Relaxed surfaces of Ba3BiO6 (P21/c)

Miller indices refer to the conventional cell with roughly a = 6.4 Å, b = 6.6 Å, c = 11.1 Å, beta = 125.0°. A slab's termination, or an adsorbate's site, needn't be the most stable one. Unless it was free, the lattice is the bulk crystal's, which may come from another functional.

A (10-1) slab (12 Ba, 4 Bi and 24 O atoms, net moment 3.9 μB), relaxed in RPBE with the first 24 atoms held:
40
Lattice="6.6298 0 0 0 9.2098 0 0 0 29.5544" pbc="T T F"
O 4.893 3.962 11.105
O 4.523 0.423 11.449
O 1.208 4.194 11.695
O 1.578 0.655 12.039
O 2.948 7.194 12.491
Ba 6.345 2.365 13.069
Bi 3.315 0.012 13.175
Ba 3.315 4.617 13.175
Ba 0.284 6.869 13.28
O 3.682 2.04 13.858
O 5.051 8.579 14.31
O 5.422 5.04 14.654
O 2.107 8.811 14.9
O 1.737 5.272 15.244
O 0.367 2.601 15.696
Ba 3.599 6.982 16.274
Ba 0 0.024 16.38
Bi 0 4.629 16.38
Ba 3.031 2.276 16.486
O 6.263 6.657 17.064
O 4.893 3.986 17.516
O 4.523 0.447 17.859
O 1.208 4.218 18.106
O 1.578 0.679 18.449
O 3.89 0.028 8.547
O 2.555 8.972 8.686
O 0.5 2.551 9.248
Ba 6.584 0.119 9.894
Bi 6.603 4.499 10.047
Ba 3.635 7.015 10.178
Ba 3.004 2.199 10.289
O 6.276 6.736 10.324
O 2.961 7.115 19.231
Ba 6.319 2.442 19.266
Ba 0.32 6.836 19.376
Bi 3.288 0.142 19.508
Ba 3.269 4.522 19.66
O 3.815 2.09 20.306
O 5.869 4.878 20.868
O 0.575 4.613 21.008

A (10-1) slab with N added as an adsorbate (12 Ba, 4 Bi, 1 N and 24 O atoms, net moment 2.6 μB), relaxed in RPBE with the first 31 atoms held:
41
Lattice="6.6298 0 0 0 9.2098 0 0 0 29.5544" pbc="T T F"
O 3.89 0.028 7.297
O 2.555 8.972 7.436
O 0.5 2.551 7.998
Ba 6.584 0.119 8.644
Bi 6.603 4.499 8.797
Ba 3.635 7.015 8.928
Ba 3.004 2.199 9.039
O 6.276 6.736 9.074
O 4.893 3.962 9.855
O 4.523 0.423 10.199
O 1.208 4.194 10.445
O 1.578 0.655 10.789
O 2.948 7.194 11.241
Ba 6.345 2.365 11.819
Bi 3.315 0.012 11.925
Ba 3.315 4.617 11.925
Ba 0.284 6.869 12.03
O 3.682 2.04 12.608
O 5.051 8.579 13.06
O 5.422 5.04 13.404
O 2.107 8.811 13.65
O 1.737 5.272 13.994
O 0.367 2.601 14.446
Ba 3.599 6.982 15.024
Ba 0 0.024 15.13
Bi 0 4.629 15.13
Ba 3.031 2.276 15.236
O 6.263 6.657 15.814
O 4.893 3.986 16.266
O 4.523 0.447 16.609
O 1.208 4.218 16.856
O 1.331 0.403 17.509
O 3.032 7.09 17.944
Ba 6.273 2.402 17.981
Ba 0.368 6.945 18.126
Bi 3.281 0.12 18.301
Ba 3.342 4.594 18.301
O 3.688 2.189 18.885
N 5.987 4.89 19.86
O 0.783 4.978 20.243
O 6.415 5.845 20.886

A (10-1) slab with N added as an adsorbate (12 Ba, 4 Bi, 1 N and 24 O atoms, net moment 2.8 μB), relaxed in RPBE with the first 31 atoms held:
41
Lattice="6.6298 0 0 0 9.2098 0 0 0 29.5544" pbc="T T F"
O 3.89 0.028 7.297
O 2.555 8.972 7.436
O 0.5 2.551 7.998
Ba 6.584 0.119 8.644
Bi 6.603 4.499 8.797
Ba 3.635 7.015 8.928
Ba 3.004 2.199 9.039
O 6.276 6.736 9.074
O 4.893 3.962 9.855
O 4.523 0.423 10.199
O 1.208 4.194 10.445
O 1.578 0.655 10.789
O 2.948 7.194 11.241
Ba 6.345 2.365 11.819
Bi 3.315 0.012 11.925
Ba 3.315 4.617 11.925
Ba 0.284 6.869 12.03
O 3.682 2.04 12.608
O 5.051 8.579 13.06
O 5.422 5.04 13.404
O 2.107 8.811 13.65
O 1.737 5.272 13.994
O 0.367 2.601 14.446
Ba 3.599 6.982 15.024
Ba 0 0.024 15.13
Bi 0 4.629 15.13
Ba 3.031 2.276 15.236
O 6.263 6.657 15.814
O 4.893 3.986 16.266
O 4.523 0.447 16.609
O 1.208 4.218 16.856
O 1.331 0.388 17.517
O 3.022 7.101 17.879
Ba 6.272 2.397 17.972
Ba 0.379 7.005 18.105
Bi 3.288 0.099 18.292
Ba 3.299 4.571 18.393
O 3.709 2.138 18.912
O 5.729 5.1 19.863
N 0.171 4.467 20.186
O 1.186 5.203 20.356

A (10-1) slab (12 Ba, 4 Bi and 24 O atoms, net moment 3.8 μB), relaxed in RPBE with the first 31 atoms held:
40
Lattice="6.6298 0 0 0 9.2098 0 0 0 29.5544" pbc="T T F"
O 3.89 0.028 7.297
O 2.555 8.972 7.436
O 0.5 2.551 7.998
Ba 6.584 0.119 8.644
Bi 6.603 4.499 8.797
Ba 3.635 7.015 8.928
Ba 3.004 2.199 9.039
O 6.276 6.736 9.074
O 4.893 3.962 9.855
O 4.523 0.423 10.199
O 1.208 4.194 10.445
O 1.578 0.655 10.789
O 2.948 7.194 11.241
Ba 6.345 2.365 11.819
Bi 3.315 0.012 11.925
Ba 3.315 4.617 11.925
Ba 0.284 6.869 12.03
O 3.682 2.04 12.608
O 5.051 8.579 13.06
O 5.422 5.04 13.404
O 2.107 8.811 13.65
O 1.737 5.272 13.994
O 0.367 2.601 14.446
Ba 3.599 6.982 15.024
Ba 0 0.024 15.13
Bi 0 4.629 15.13
Ba 3.031 2.276 15.236
O 6.263 6.657 15.814
O 4.893 3.986 16.266
O 4.523 0.447 16.609
O 1.208 4.218 16.856
O 1.334 0.391 17.53
O 3.036 7.081 17.969
Ba 6.295 2.442 18.057
Ba 0.341 6.919 18.128
Bi 3.287 0.092 18.292
Ba 3.266 4.543 18.396
O 3.719 2.11 18.978
O 5.872 4.922 19.647
O 0.568 4.639 19.76

A (10-1) slab with O added as an adsorbate (12 Ba, 4 Bi and 25 O atoms, net moment 3.9 μB), relaxed in RPBE with the first 31 atoms held:
41
Lattice="6.6298 0 0 0 9.2098 0 0 0 29.5544" pbc="T T F"
O 3.89 0.028 7.297
O 2.555 8.972 7.436
O 0.5 2.551 7.998
Ba 6.584 0.119 8.644
Bi 6.603 4.499 8.797
Ba 3.635 7.015 8.928
Ba 3.004 2.199 9.039
O 6.276 6.736 9.074
O 4.893 3.962 9.855
O 4.523 0.423 10.199
O 1.208 4.194 10.445
O 1.578 0.655 10.789
O 2.948 7.194 11.241
Ba 6.345 2.365 11.819
Bi 3.315 0.012 11.925
Ba 3.315 4.617 11.925
Ba 0.284 6.869 12.03
O 3.682 2.04 12.608
O 5.051 8.579 13.06
O 5.422 5.04 13.404
O 2.107 8.811 13.65
O 1.737 5.272 13.994
O 0.367 2.601 14.446
Ba 3.599 6.982 15.024
Ba 0 0.024 15.13
Bi 0 4.629 15.13
Ba 3.031 2.276 15.236
O 6.263 6.657 15.814
O 4.893 3.986 16.266
O 4.523 0.447 16.609
O 1.208 4.218 16.856
O 1.433 0.519 17.554
O 2.96 7.097 17.778
Ba 6.413 2.546 18.106
Ba 0.298 6.972 18.116
Ba 3.298 4.661 18.332
Bi 3.319 9.12 18.275
O 5.797 5.023 19.539
O 4.072 2.318 19.701
O 0.507 4.779 19.726
O 2.923 2.715 20.246

A (10-1) slab with O added as an adsorbate (12 Ba, 4 Bi and 25 O atoms, net moment 3.8 μB), relaxed in RPBE with the first 31 atoms held:
41
Lattice="6.6298 0 0 0 9.2098 0 0 0 29.5544" pbc="T T F"
O 3.89 0.028 7.297
O 2.555 8.972 7.436
O 0.5 2.551 7.998
Ba 6.584 0.119 8.644
Bi 6.603 4.499 8.797
Ba 3.635 7.015 8.928
Ba 3.004 2.199 9.039
O 6.276 6.736 9.074
O 4.893 3.962 9.855
O 4.523 0.423 10.199
O 1.208 4.194 10.445
O 1.578 0.655 10.789
O 2.948 7.194 11.241
Ba 6.345 2.365 11.819
Bi 3.315 0.012 11.925
Ba 3.315 4.617 11.925
Ba 0.284 6.869 12.03
O 3.682 2.04 12.608
O 5.051 8.579 13.06
O 5.422 5.04 13.404
O 2.107 8.811 13.65
O 1.737 5.272 13.994
O 0.367 2.601 14.446
Ba 3.599 6.982 15.024
Ba 0 0.024 15.13
Bi 0 4.629 15.13
Ba 3.031 2.276 15.236
O 6.263 6.657 15.814
O 4.893 3.986 16.266
O 4.523 0.447 16.609
O 1.208 4.218 16.856
O 1.402 0.36 17.495
O 2.959 7.218 18.134
Bi 3.41 0.093 18.316
Ba 6.263 2.225 18.259
Ba 0.147 7.229 18.339
Ba 3.186 4.601 18.356
O 3.406 2.135 18.84
O 5.196 9 19.367
O 5.824 4.806 19.783
O 0.5 4.685 19.9

A (10-1) slab with CO added as an adsorbate (12 Ba, 4 Bi, 1 C and 25 O atoms, net moment 3.8 μB), relaxed in RPBE with the first 31 atoms held:
42
Lattice="6.6298 0 0 0 9.2098 0 0 0 29.5544" pbc="T T F"
O 3.89 0.028 7.297
O 2.555 8.972 7.436
O 0.5 2.551 7.998
Ba 6.584 0.119 8.644
Bi 6.603 4.499 8.797
Ba 3.635 7.015 8.928
Ba 3.004 2.199 9.039
O 6.276 6.736 9.074
O 4.893 3.962 9.855
O 4.523 0.423 10.199
O 1.208 4.194 10.445
O 1.578 0.655 10.789
O 2.948 7.194 11.241
Ba 6.345 2.365 11.819
Bi 3.315 0.012 11.925
Ba 3.315 4.617 11.925
Ba 0.284 6.869 12.03
O 3.682 2.04 12.608
O 5.051 8.579 13.06
O 5.422 5.04 13.404
O 2.107 8.811 13.65
O 1.737 5.272 13.994
O 0.367 2.601 14.446
Ba 3.599 6.982 15.024
Ba 0 0.024 15.13
Bi 0 4.629 15.13
Ba 3.031 2.276 15.236
O 6.263 6.657 15.814
O 4.893 3.986 16.266
O 4.523 0.447 16.609
O 1.208 4.218 16.856
O 1.347 0.414 17.501
O 3.033 7.091 17.989
Ba 6.297 2.442 18.056
Ba 0.335 6.924 18.142
Bi 3.283 0.102 18.285
Ba 3.267 4.545 18.389
O 3.729 2.108 18.998
O 5.875 4.904 19.649
O 0.575 4.631 19.764
C 5.989 8.222 21.431
O 5.64 8.27 22.513

A (10-1) slab with CO added as an adsorbate (12 Ba, 4 Bi, 1 C and 25 O atoms, net moment 3.8 μB), relaxed in RPBE with the first 31 atoms held:
42
Lattice="6.6298 0 0 0 9.2098 0 0 0 29.5544" pbc="T T F"
O 3.89 0.028 7.297
O 2.555 8.972 7.436
O 0.5 2.551 7.998
Ba 6.584 0.119 8.644
Bi 6.603 4.499 8.797
Ba 3.635 7.015 8.928
Ba 3.004 2.199 9.039
O 6.276 6.736 9.074
O 4.893 3.962 9.855
O 4.523 0.423 10.199
O 1.208 4.194 10.445
O 1.578 0.655 10.789
O 2.948 7.194 11.241
Ba 6.345 2.365 11.819
Bi 3.315 0.012 11.925
Ba 3.315 4.617 11.925
Ba 0.284 6.869 12.03
O 3.682 2.04 12.608
O 5.051 8.579 13.06
O 5.422 5.04 13.404
O 2.107 8.811 13.65
O 1.737 5.272 13.994
O 0.367 2.601 14.446
Ba 3.599 6.982 15.024
Ba 0 0.024 15.13
Bi 0 4.629 15.13
Ba 3.031 2.276 15.236
O 6.263 6.657 15.814
O 4.893 3.986 16.266
O 4.523 0.447 16.609
O 1.208 4.218 16.856
O 1.307 0.221 17.542
Ba 6.247 2.444 18.019
Ba 6.443 6.961 18.209
O 3.676 7.12 18.184
Bi 3.279 0.094 18.299
Ba 3.13 4.573 18.466
O 3.694 2.118 18.964
O 0.569 4.744 19.744
O 5.834 4.732 19.682
C 6.239 8.351 21.734
O 6.089 8.457 22.858

A (10-1) slab with CO added as an adsorbate (12 Ba, 4 Bi, 1 C and 25 O atoms, net moment 1.9 μB), relaxed in RPBE with the first 31 atoms held:
42
Lattice="6.6298 0 0 0 9.2098 0 0 0 29.5544" pbc="T T F"
O 3.89 0.028 7.297
O 2.555 8.972 7.436
O 0.5 2.551 7.998
Ba 6.584 0.119 8.644
Bi 6.603 4.499 8.797
Ba 3.635 7.015 8.928
Ba 3.004 2.199 9.039
O 6.276 6.736 9.074
O 4.893 3.962 9.855
O 4.523 0.423 10.199
O 1.208 4.194 10.445
O 1.578 0.655 10.789
O 2.948 7.194 11.241
Ba 6.345 2.365 11.819
Bi 3.315 0.012 11.925
Ba 3.315 4.617 11.925
Ba 0.284 6.869 12.03
O 3.682 2.04 12.608
O 5.051 8.579 13.06
O 5.422 5.04 13.404
O 2.107 8.811 13.65
O 1.737 5.272 13.994
O 0.367 2.601 14.446
Ba 3.599 6.982 15.024
Ba 0 0.024 15.13
Bi 0 4.629 15.13
Ba 3.031 2.276 15.236
O 6.263 6.657 15.814
O 4.893 3.986 16.266
O 4.523 0.447 16.609
O 1.208 4.218 16.856
O 1.315 0.196 17.559
Ba 6.229 2.488 18.002
Bi 3.257 0.103 18.227
Ba 6.385 6.998 18.258
O 3.667 7.331 18.494
Ba 3.049 4.504 18.908
O 3.746 1.787 19.225
O 5.642 4.729 19.693
C 0.271 4.626 20.075
O 0.832 3.466 20.177
O 0.989 5.711 20.193

A (10-1) slab (12 Ba, 4 Bi and 24 O atoms, net moment 4 μB), relaxed in r2SCAN with the first 16 atoms held:
40
Lattice="6.5132 0 0 0 8.9662 0 0 0 29.3344" pbc="T T F"
O 2.911 6.99 12.438
Ba 6.227 2.282 12.996
Bi 3.257 0.005 13.093
Ba 3.257 4.488 13.093
Ba 0.286 6.693 13.189
O 3.602 1.986 13.747
O 4.967 8.377 14.199
O 5.339 4.879 14.548
O 2.082 8.585 14.786
O 1.711 5.086 15.136
O 0.345 2.511 15.588
Ba 3.543 6.77 16.145
Ba 0 0.009 16.242
Bi 0 4.492 16.242
Ba 2.97 2.215 16.338
O 6.168 6.474 16.896
O 3.855 0.08 8.517
O 2.54 8.84 8.595
O 0.4 2.545 9.286
Ba 6.474 0.13 9.776
Bi 6.444 4.51 9.94
Ba 3.54 6.817 10.136
Ba 2.939 2.179 10.201
O 6.232 6.634 10.263
O 4.544 4.201 10.713
O 4.499 0.346 11.338
O 1.068 4.231 11.624
O 1.579 0.605 11.822
O 4.836 3.892 17.512
O 4.325 0.266 17.71
O 1.243 4.151 17.996
O 1.287 0.297 18.621
Ba 6.196 2.318 19.134
O 2.976 6.83 19.071
Ba 0.283 6.646 19.198
Bi 3.187 8.953 19.395
Ba 3.217 4.367 19.559
O 3.656 1.952 20.049
O 5.796 4.624 20.739
O 0.598 4.418 20.818

A (001) slab (12 Ba, 4 Bi and 24 O atoms, net moment 1.9 μB), relaxed in r2SCAN with the first 22 atoms held:
40
Lattice="6.2986 0 0 0 6.5132 0 0 0 33.5259" pbc="T T F"
O 1.125 4.803 12.177
O 1.713 1.174 12.383
Bi 0.02 0 12.772
Ba 3.169 3.257 12.772
O 4.626 5.339 13.161
O 5.214 1.711 13.367
O 0.677 6.168 14.752
Ba 3.269 0.286 14.977
Ba 6.226 3.543 15.05
O 2.519 2.911 15.275
O 4.281 4.967 16.66
O 4.869 2.082 16.866
Ba 0.027 0 17.255
Bi 3.176 3.257 17.255
O 1.483 4.431 17.644
O 2.071 1.546 17.85
O 3.833 3.602 19.235
Ba 0.126 2.97 19.46
Ba 3.083 6.227 19.533
O 5.675 0.345 19.758
O 1.139 4.803 21.143
O 1.726 1.174 21.349
O 4.604 2.124 7.637
O 1.968 4.737 8.184
Ba 6.287 0.082 8.271
Bi 3.081 3.087 8.49
O 1.763 1.668 9.048
O 3.908 3.681 10.218
O 5.695 0.285 10.623
Ba 3.087 6.261 10.796
Ba 0.043 2.919 10.876
Ba 3.199 3.221 21.547
Bi 0.004 0.017 21.713
O 4.631 5.259 22.151
O 5.146 1.704 22.367
Ba 3.148 0.188 23.645
Ba 0.008 3.655 23.615
O 0.663 6.15 23.698
O 2.687 2.964 24.458
O 3.58 3.942 24.615

A (120) slab (24 Ba, 8 Bi and 48 O atoms, net moment 3.8 μB), relaxed in r2SCAN with the first 32 atoms held:
80
Lattice="10.9497 0 0 3.7188 12.1994 0 0 0 26.8145" pbc="T T F"
Ba 1.97 5.691 11.553
O 3.033 9.601 11.66
O 1.342 2.708 11.793
O 6.771 6.035 11.84
O 8.508 9.513 11.799
Ba 7.334 0.884 12.03
Ba 9.194 6.983 12.03
O 11.617 7.932 12.221
O 9.88 4.454 12.262
O 6.096 11.259 12.268
O 4.405 4.366 12.401
Ba 5.467 8.276 12.508
O 9.757 1.464 12.805
Ba 3.608 1.87 12.992
O 11.571 10.774 13.035
Bi 11.001 3.064 13.407
Bi 12.861 9.164 13.407
Ba 7.445 4.258 13.823
O 3.201 7.553 13.779
O 12.246 4.665 14.009
Ba 9.305 10.052 14.307
O 6.648 1.762 14.414
O 8.676 7.069 14.547
O 1.173 1.674 14.553
O 14.105 10.396 14.593
Ba 3.719 5.245 14.784
Ba 5.578 11.344 14.784
O 4.282 0.094 14.975
O 9.711 3.421 15.021
O 6.264 8.815 15.015
O 11.739 8.727 15.154
Ba 9.083 0.437 15.261
Bi 9.153 0.368 7.975
Ba 7.706 8.149 8.688
O 10.459 1.643 8.931
O 11.342 6.671 8.916
O 13.341 10.834 8.926
Ba 5.258 1.304 9.03
O 8.701 10.479 9.08
O 10.333 7.556 9.185
Ba 1.829 2.634 9.325
O 7.701 0.762 9.364
O 4.22 3.676 9.365
O 11.074 5.415 9.364
Ba 3.673 8.743 9.391
O 7.145 5.692 9.522
O 2.753 0.375 9.655
O 6.029 9.411 9.939
Ba 8.952 3.6 10.049
O 4.217 6.52 10.389
Ba 10.983 10.019 10.452
Bi 5.409 4.827 10.646
Bi 7.394 10.954 10.69
O 6.642 3.166 10.985
Ba 3.889 12.096 11.183
O 5.034 0.222 11.367
O 6.019 5.889 15.467
Ba 10.836 6.227 15.469
O 4.351 3.012 15.992
Bi 7.374 7.391 16.142
Bi 5.666 1.35 16.191
Ba 3.901 8.645 16.448
O 10.553 11.831 16.41
Ba 2.057 2.056 16.848
O 8.767 8.869 16.819
O 8.292 5.751 17.169
O 4.148 0.47 17.433
O 6.868 2.577 17.41
Ba 11.126 9.705 17.404
O 5.157 11.146 17.433
Ba 9.238 3.432 17.496
O 2.929 5.997 17.47
O 12.072 4.624 17.637
O 10.45 1.155 17.655
Ba 5.769 4.883 17.756
O 6.098 7.8 17.78
O 12.648 5.802 18.019
O 13.415 10.26 18.119
Ba 7.256 10.179 18.262
Bi 3.705 11.713 18.789

A (011) slab (24 Ba, 8 Bi and 48 O atoms, net moment 4 μB), relaxed in r2SCAN with the first 36 atoms held:
80
Lattice="12.5972 0 0 6.2852 11.0822 0 0 0 26.3392" pbc="T T F"
O 5.187 0.323 11.436
O 11.485 0.323 11.436
Ba 9.528 9.265 11.642
Ba 15.826 9.265 11.642
O 3.793 3.941 11.726
O 10.092 3.941 11.726
O 7.742 5.716 11.991
O 14.04 5.716 11.991
Ba 6.385 3.388 12.105
Ba 12.683 3.388 12.105
O 4.241 6.827 12.135
O 10.54 6.827 12.135
O 6.936 9.076 12.285
O 13.234 9.076 12.285
O 1.686 0.804 12.448
O 7.985 0.804 12.448
Bi 3.136 5.34 13.17
Bi 9.434 5.34 13.17
Bi 6.279 10.881 13.17
Bi 12.577 10.881 13.17
O 10.884 9.877 13.891
O 17.183 9.877 13.891
O 5.635 1.604 14.054
O 11.933 1.604 14.054
O 8.329 3.853 14.204
O 14.628 3.853 14.204
Ba 6.186 7.293 14.234
Ba 12.484 7.293 14.234
O 4.829 4.965 14.348
O 11.127 4.965 14.348
O 8.777 6.739 14.613
O 15.076 6.739 14.613
Ba 3.043 1.415 14.697
Ba 9.341 1.415 14.697
O 7.384 10.357 14.903
O 13.682 10.357 14.903
Bi 15.729 9.087 8.041
Bi 12.646 3.551 8.077
O 11.699 1.897 8.823
O 10.605 9.557 9.019
O 9.895 10.679 9.032
O 14.76 7.649 9.13
O 11.711 5.014 9.185
O 17.452 8.948 9.151
O 14.974 10.612 9.197
Ba 6.383 0.338 9.308
O 14.28 3.325 9.342
O 6.07 3.362 9.278
O 6.006 4.781 9.447
O 8.343 7.979 9.522
Ba 6.533 10.801 9.466
O 7.436 2.909 9.559
Ba 3.22 5.377 9.698
Ba 9.22 5.357 9.728
Ba 9.653 1.715 10.504
Ba 12.593 7.166 10.51
Ba 6.25 7.204 10.582
Ba 3.19 1.799 10.747
Ba 9.381 8.881 15.592
Ba 6.32 3.476 15.757
Ba 12.575 3.515 15.829
Ba 15.515 8.966 15.836
Ba 3.35 5.324 16.611
Ba 9.35 5.304 16.642
O 4.228 2.701 16.817
O 5.134 7.772 16.78
O 6.565 5.899 16.892
Ba 12.322 10.961 16.873
O 10.888 7.355 16.997
Ba 6.188 10.343 17.031
O 10.194 0.068 17.142
O 6.501 7.319 17.061
O 7.715 1.732 17.188
O 10.407 3.032 17.209
O 13.457 5.666 17.154
O 2.676 0.002 17.307
O 1.965 1.123 17.32
O 13.468 8.784 17.516
Bi 9.439 1.593 18.298
Bi 12.522 7.129 18.262

A (10-3) slab (18 Ba, 6 Bi and 36 O atoms, net moment 1.9 μB), relaxed in r2SCAN with the first 24 atoms held:
60
Lattice="6.5132 0 0 0 15.4731 0 0 0 26.3234" pbc="T T F"
O 3.602 4.25 11.016
O 1.546 2.011 11.124
O 4.803 8.292 11.55
O 0.345 6.053 11.657
O 1.174 8.891 11.722
Bi 3.257 2.567 12.249
Ba 3.257 10.303 12.249
Ba 3.543 14.114 12.164
Ba 2.97 6.492 12.335
O 5.339 11.715 12.776
O 6.168 14.553 12.841
O 1.711 12.314 12.949
O 4.967 3.122 13.375
O 2.911 0.884 13.482
O 2.082 3.721 13.547
Ba 6.227 8.944 13.989
Ba 0 5.133 14.074
Bi 0 12.87 14.074
Ba 0.286 1.323 14.16
O 4.431 6.546 14.601
O 3.602 9.383 14.666
O 1.546 7.144 14.774
O 4.803 13.426 15.2
O 0.345 11.187 15.307
O 6.302 3.086 7.334
O 5.15 2.933 8.054
O 0.901 3.033 8.127
Bi 3.47 12.971 8.603
Ba 3.199 5.202 8.708
Ba 3.006 1.4 9
Ba 3.611 8.884 9.011
O 5.13 6.532 9.221
O 6.129 9.358 9.186
O 1.831 7.082 9.397
O 2.335 14.455 9.53
O 5.117 13.434 9.71
O 2.887 11.377 9.755
Bi 0.015 7.681 10.39
Ba 6.203 3.859 10.647
Ba 0.24 11.405 10.582
Ba 0.053 15.369 10.554
O 4.485 1.381 10.928
O 1.228 14.055 15.396
Ba 3.496 4.032 15.741
Ba 2.946 11.578 15.677
Ba 3.31 0.067 15.769
Bi 3.271 7.756 15.933
O 1.86 2.003 16.613
O 6.144 4.059 16.568
O 5.591 0.982 16.794
O 5.087 8.355 16.926
O 2.872 6.078 17.137
O 1.873 8.904 17.103
Ba 0.354 6.553 17.312
Ba 6.262 14.037 17.324
Ba 6.456 10.234 17.615
Bi 0.213 2.465 17.721
O 4.157 12.403 18.196
O 1.893 12.503 18.269
O 3.045 12.351 18.989

A (11-2) slab (18 Ba, 6 Bi and 36 O atoms, net moment 3.9 μB), relaxed in r2SCAN with the first 26 atoms held:
60
Lattice="9.0606 0 0 -4.3878 10.0489 0 0 0 27.9845" pbc="T T F"
O -1.699 7.382 11.94
O 0.613 2.409 12.042
O 4.372 3.724 12.005
Bi 0.299 8.091 12.023
Ba 4.829 8.091 12.023
O 2.297 8.8 12.107
O 1.004 6.219 12.71
Ba 7.298 1.157 13.133
Ba 2.634 1.154 13.289
O 6.855 4.255 13.51
O 4.625 6.177 13.785
Ba 0.304 4.089 14.043
Bi 4.834 4.089 14.043
O -0.034 8.662 14.013
O -3.747 9.564 14.074
O 5.043 2 14.302
O 2.813 3.923 14.576
Ba -2.027 7.023 14.797
Ba 2.369 7.021 14.954
O -0.397 1.958 15.377
O -0.006 5.769 16.045
O 2.983 9.426 15.98
Bi 0.308 0.087 16.063
Ba 4.838 0.087 16.063
O 2.306 0.796 16.147
O 5.295 4.453 16.082
O 2.938 6.686 7.436
Ba 0.198 6.076 7.947
O -2.477 6.888 7.877
Bi 4.732 6.101 8.138
O 0.383 9.802 8.107
O 5.1 4.197 8.522
Ba -1.861 9.155 9.297
O 2.14 2.023 9.435
Ba 2.551 9.029 9.354
O 0.049 4.146 9.547
Ba 4.661 2.052 9.805
O 4.316 6.666 10.026
O 0.575 7.378 9.963
O -4.193 10.026 10.024
Bi 0.207 2.092 10.084
O 7.213 1.975 10.338
Ba 6.834 4.907 11.004
Ba 2.336 4.968 10.957
O -0.335 9.964 11.26
O -3.49 8.198 16.87
Ba 2.667 3.227 17.07
Ba 7.643 3.026 17.47
O 2.509 6.356 17.733
O -0.032 0.722 18.048
Bi 0.416 6.183 17.984
O 0.415 8.325 18.056
Ba 5.104 5.917 18.157
O 5.016 1.802 18.292
O 0.65 4.194 18.435
Ba 2.933 8.899 18.635
O 5.025 3.067 18.698
O -1.516 6.314 18.678
Ba -2.077 9.068 18.778
O 4.883 7.985 19.951

A (12-1) slab (24 Ba, 8 Bi and 48 O atoms, net moment 3.9 μB), relaxed in r2SCAN with the first 31 atoms held:
80
Lattice="8.9662 0 0 0.0188 14.1814 0 0 0 27.1989" pbc="T T F"
Ba 6.703 8.347 11.526
O 0.41 13.439 11.493
O 4.106 6.56 11.602
O 3.908 12.958 11.663
O 1.986 1.724 11.835
O 0.608 6.7 12.093
Ba 2.215 4.316 12.464
O 2.521 10.45 12.68
Ba 0.019 11.19 12.674
Bi 4.502 11.19 12.674
O 6.483 11.93 12.668
Ba 6.77 3.882 12.884
O 8.377 1.499 13.255
O 6.999 6.474 13.513
O 4.879 1.639 13.746
O 5.095 9.422 13.686
Ba 2.301 14.033 13.822
O 8.594 8.94 13.855
Bi 0.014 6.897 14.12
Ba 4.497 6.897 14.12
O 0.4 4.853 14.386
Ba 6.712 13.942 14.419
O 4.116 12.155 14.495
O 3.899 4.372 14.555
O 1.995 7.319 14.728
O 0.617 12.295 14.986
Ba 2.224 9.911 15.357
O 2.511 1.864 15.573
Ba 0.009 2.604 15.567
Bi 4.492 2.604 15.567
O 6.474 3.343 15.561
O 4.667 4.24 8.131
O 0.043 7.897 8.071
O 7.248 10.819 8.058
Ba 4.579 9.838 8.283
O 1.828 10.654 8.401
Bi 8.943 9.816 8.487
O 4.685 13.516 8.494
O 4.123 0.542 8.625
Ba 2.433 2.838 8.882
O 4.26 7.599 8.912
Ba 6.806 2.945 8.978
O 0.657 1.049 9.228
O 2.404 5.221 9.721
Bi 4.445 5.716 9.739
Ba 2.15 12.993 9.69
Ba 8.955 5.931 9.798
O 6.488 5.711 10.003
Ba 6.755 12.567 10.175
O 4.625 3.529 10.386
O 8.717 9.804 10.497
O 6.942 0.986 10.633
O 4.92 10.307 10.717
O 8.676 3.418 10.786
Ba 2.397 8.434 11.122
Bi 0.012 1.32 11.235
Ba 4.518 1.183 11.423
Ba 6.892 9.735 15.566
O 8.383 7.114 16.301
Ba 2.303 5.349 16.544
O 7.017 12.348 16.552
O 4.999 0.739 16.674
O 4.548 6.723 16.746
O 8.851 0.443 16.863
Ba 4.448 12.361 16.982
Bi 0.142 12.488 17.009
Ba 6.634 5.324 17.087
O 4.44 9.777 17.108
O 0.241 10.384 17.158
O 4.085 3.451 17.439
O 2.053 12.888 17.712
Ba 2.403 1.287 17.959
O 0.642 3.64 18.177
Bi 4.41 8.099 18.199
Ba 6.883 0.92 18.263
O 8.312 3.324 18.339
Ba 8.931 8.37 18.439
O 2.519 7.729 18.745
O 7.871 12.711 18.802
O 6.247 7.832 18.952

A (11-1) slab (18 Ba, 6 Bi and 36 O atoms, net moment 3.9 μB), relaxed in r2SCAN with the first 24 atoms held:
60
Lattice="8.9662 0 0 0.0094 9.0606 0 0 0 29.074" pbc="T T F"
O 6.999 4.02 12.119
O 3.899 1.695 12.435
O 0.4 2.205 12.428
O 2.521 8.054 12.599
Bi 0.014 4.227 12.829
Ba 4.497 4.227 12.829
Ba 0.019 8.757 12.829
Bi 4.502 8.757 12.829
O 6.474 0.4 13.059
O 8.594 6.248 13.23
O 5.095 6.758 13.223
O 1.995 4.433 13.539
Ba 2.292 2.025 14.824
O 8.387 3.766 14.813
O 4.106 0.03 14.863
Ba 2.224 6.689 14.963
Ba 6.78 6.143 15.223
O 4.888 3.742 15.323
O 0.608 0.006 15.372
Ba 6.703 1.747 15.361
O 7.009 8.399 16.646
O 3.908 6.074 16.963
O 0.41 6.584 16.956
O 2.521 3.372 17.126
O 8.78 7.062 7.701
O 2.449 3.975 8.097
Ba 8.91 4.388 8.052
Ba 4.449 8.789 8.248
O 8.468 1.671 8.298
O 4.319 6.318 8.252
Bi 4.449 4.276 8.542
Bi 0.084 8.831 8.555
O 4.64 2.2 8.776
O 6.494 4.402 8.818
O 2.033 8.949 9.059
O 8.14 8.529 10.319
Ba 2.243 2.311 10.451
O 3.973 4.545 10.502
Ba 2.381 6.569 10.466
Ba 6.629 1.88 10.641
O 0.459 4.655 10.715
O 4.839 8.433 10.729
Ba 6.64 6.345 10.779
Ba 0.045 4.064 17.178
Ba 4.505 8.596 17.199
Bi 4.522 4.068 17.342
Bi 0.035 8.61 17.342
O 6.544 4.683 17.576
O 8.674 1.605 17.81
O 5.01 2.024 17.866
O 2.033 8.785 18.081
Ba 2.309 6.381 19.07
Ba 2.484 1.982 19.193
O 8.25 8.168 19.303
O 4.119 4.473 19.385
Ba 6.855 1.382 19.493
Ba 6.557 6.232 19.495
O 4.778 8.302 19.727
O 0.581 4.13 20.06
O 8.258 3.925 20.322
